Relaxed structures from a DFT study of these cases:
- W (Im-3m)
- pseudomorphic W on Ir(100)

They can include metastable forms and reference structures, such as a clean host or a free molecule. Learned potentials proposed many of the starting structures, and made any amorphous part.

Whole layers (Ir9W), relaxed in r2SCAN+rVV10 with the first 2 atoms held:
10
Lattice="2.7111 0 0 0 2.7111 0 0 0 37.3" pbc="T T F"
Ir 0 0 2
Ir 1.355 1.355 3.917
Ir 0 0 5.829
Ir 1.355 1.355 7.757
Ir 0 0 9.667
Ir 1.355 1.355 11.585
Ir 0 0 13.512
Ir 1.355 1.355 15.388
Ir 0 0 17.382
W 1.355 1.355 19.284

Whole layers (Ir9W), relaxed in PBEsol with the first 2 atoms held:
10
Lattice="2.7085 0 0 0 2.7085 0 0 0 37.2649" pbc="T T F"
Ir 0 0 1.998
Ir 1.354 1.354 3.913
Ir 0 0 5.823
Ir 1.354 1.354 7.751
Ir 0 0 9.661
Ir 1.354 1.354 11.577
Ir 2.708 2.708 13.503
Ir 1.354 1.354 15.379
Ir 2.708 2.708 17.367
W 1.354 1.354 19.266

Whole layers (Ir9W), relaxed in rev-vdW-DF2 with the first 2 atoms held:
10
Lattice="2.7288 0 0 0 2.7288 0 0 0 37.5443" pbc="T T F"
Ir 0 0 2.013
Ir 1.364 1.364 3.943
Ir 0 0 5.866
Ir 1.364 1.364 7.806
Ir 0 0 9.73
Ir 1.364 1.364 11.66
Ir 0 0 13.599
Ir 1.364 1.364 15.488
Ir 0 0 17.494
W 1.364 1.364 19.402

Whole layers (Ir9W), relaxed in RPBE with the first 2 atoms held:
10
Lattice="2.7481 0 0 0 2.7481 0 0 0 37.8099" pbc="T T F"
Ir 0 0 2.027
Ir 1.374 1.374 3.97
Ir 0 0 5.905
Ir 1.374 1.374 7.86
Ir 0 0 9.795
Ir 1.374 1.374 11.739
Ir 0 0 13.692
Ir 1.374 1.374 15.59
Ir 0 0 17.619
W 1.374 1.374 19.53

Whole layers (Ir9W2), relaxed in r2SCAN+rVV10 with the first 2 atoms held:
11
Lattice="2.7111 0 0 0 2.7111 0 0 0 37.3" pbc="T T F"
Ir 0 0 2
Ir 1.355 1.355 3.917
Ir 0.001 0.001 5.828
Ir 1.357 1.357 7.757
Ir 0.002 0.002 9.667
Ir 1.358 1.358 11.585
Ir 0.003 0.003 13.514
Ir 1.359 1.359 15.387
Ir 0.004 0.004 17.406
W 1.36 1.36 19.285
W 0.006 0.006 21.468

Whole layers (Ir9W2), relaxed in PBEsol with the first 2 atoms held:
11
Lattice="2.7085 0 0 0 2.7085 0 0 0 37.2649" pbc="T T F"
Ir 0 0 1.998
Ir 1.354 1.354 3.913
Ir 0.001 0.001 5.822
Ir 1.356 1.356 7.749
Ir 0.002 0.002 9.658
Ir 1.357 1.357 11.575
Ir 0.003 0.003 13.501
Ir 1.357 1.357 15.374
Ir 0.002 0.002 17.389
W 1.356 1.356 19.264
W 0.002 0.002 21.426

Whole layers (Ir9W2), relaxed in rev-vdW-DF2 with the first 2 atoms held:
11
Lattice="2.7288 0 0 0 2.7288 0 0 0 37.5443" pbc="T T F"
Ir 0 0 2.013
Ir 1.364 1.364 3.943
Ir 2.728 2.728 5.865
Ir 1.363 1.363 7.806
Ir 2.728 2.728 9.729
Ir 1.363 1.363 11.659
Ir 2.727 2.727 13.599
Ir 1.362 1.362 15.486
Ir 2.726 2.726 17.521
W 1.361 1.361 19.401
W 2.725 2.725 21.571

Whole layers (Ir9W2), relaxed in RPBE with the first 2 atoms held:
11
Lattice="2.7481 0 0 0 2.7481 0 0 0 37.8099" pbc="T T F"
Ir 0 0 2.027
Ir 1.374 1.374 3.97
Ir 2.748 2.748 5.904
Ir 1.373 1.373 7.859
Ir 2.747 2.747 9.796
Ir 1.373 1.373 11.739
Ir 2.746 2.746 13.693
Ir 1.372 1.372 15.59
Ir 2.746 2.746 17.645
W 1.371 1.371 19.536
W 2.746 2.746 21.724

Whole layers (Ir9W3), relaxed in r2SCAN+rVV10 with the first 2 atoms held:
12
Lattice="2.7111 0 0 0 2.7111 0 0 0 37.3" pbc="T T F"
Ir 0 0 2
Ir 1.355 1.355 3.917
Ir 0.001 0.001 5.829
Ir 1.357 1.357 7.758
Ir 0.002 0.002 9.668
Ir 1.358 1.358 11.586
Ir 0.003 0.003 13.515
Ir 1.359 1.359 15.391
Ir 0.005 0.005 17.397
W 1.362 1.362 19.3
W 0.009 0.009 21.508
W 1.366 1.366 23.718

Whole layers (Ir9W3), relaxed in PBEsol with the first 2 atoms held:
12
Lattice="2.7085 0 0 0 2.7085 0 0 0 37.2649" pbc="T T F"
Ir 0 0 1.998
Ir 1.354 1.354 3.913
Ir 0 0 5.821
Ir 1.355 1.355 7.747
Ir 0.001 0.001 9.656
Ir 1.355 1.355 11.571
Ir 0.001 0.001 13.497
Ir 1.355 1.355 15.374
Ir 0.001 0.001 17.372
W 1.355 1.355 19.275
W 0.002 0.002 21.464
W 1.358 1.358 23.652

Whole layers (Ir9W3), relaxed in rev-vdW-DF2 with the first 2 atoms held:
12
Lattice="2.7288 0 0 0 2.7288 0 0 0 37.5443" pbc="T T F"
Ir 0 0 2.013
Ir 1.364 1.364 3.943
Ir 0.002 0.002 5.865
Ir 1.368 1.368 7.806
Ir 0.004 0.004 9.729
Ir 1.37 1.37 11.659
Ir 0.006 0.006 13.598
Ir 1.371 1.371 15.489
Ir 0.006 0.006 17.508
W 1.37 1.37 19.417
W 0.006 0.006 21.614
W 1.37 1.37 23.815

Whole layers (Ir9W3), relaxed in RPBE with the first 2 atoms held:
12
Lattice="2.7481 0 0 0 2.7481 0 0 0 37.8099" pbc="T T F"
Ir 0 0 2.027
Ir 1.374 1.374 3.97
Ir 0 0 5.906
Ir 1.374 1.374 7.862
Ir 0 0 9.798
Ir 1.374 1.374 11.742
Ir 0 0 13.698
Ir 1.374 1.374 15.599
Ir 0.001 0.001 17.638
W 1.375 1.375 19.557
W 0.004 0.004 21.775
W 1.38 1.38 23.995

Whole layers (Ir9W), relaxed in r2SCAN+rVV10 with the first 2 atoms held:
10
Lattice="2.7111 0 0 0 2.7111 0 0 0 37.3" pbc="T T F"
Ir 0 0 2
Ir 1.355 1.355 3.917
Ir 0 0 5.826
Ir 1.355 1.355 7.753
Ir 0 0 9.667
Ir 1.355 1.355 11.59
Ir 0 0 13.477
Ir 1.355 1.355 15.452
W 0 0 17.402
Ir 1.355 1.355 19.225

Whole layers (Ir9W), relaxed in PBEsol with the first 2 atoms held:
10
Lattice="2.7085 0 0 0 2.7085 0 0 0 37.2649" pbc="T T F"
Ir 0 0 1.998
Ir 1.354 1.354 3.913
Ir 0 0 5.821
Ir 1.354 1.354 7.746
Ir 0 0 9.66
Ir 1.354 1.354 11.58
Ir 0 0 13.467
Ir 1.354 1.354 15.439
W 0 0 17.388
Ir 1.354 1.354 19.211

Whole layers (Ir9W), relaxed in rev-vdW-DF2 with the first 2 atoms held:
10
Lattice="2.7288 0 0 0 2.7288 0 0 0 37.5443" pbc="T T F"
Ir 0 0 2.013
Ir 1.364 1.364 3.943
Ir 0 0 5.864
Ir 1.364 1.364 7.804
Ir 0 0 9.732
Ir 1.364 1.364 11.666
Ir 0 0 13.566
Ir 1.364 1.364 15.56
W 0 0 17.512
Ir 1.364 1.364 19.347

Whole layers (Ir9W), relaxed in RPBE with the first 2 atoms held:
10
Lattice="2.7481 0 0 0 2.7481 0 0 0 37.8099" pbc="T T F"
Ir 0 0 2.027
Ir 1.374 1.374 3.97
Ir 0 0 5.905
Ir 1.374 1.374 7.859
Ir 0 0 9.801
Ir 1.374 1.374 11.75
Ir 0 0 13.662
Ir 1.374 1.374 15.672
W 0 0 17.636
Ir 1.374 1.374 19.478
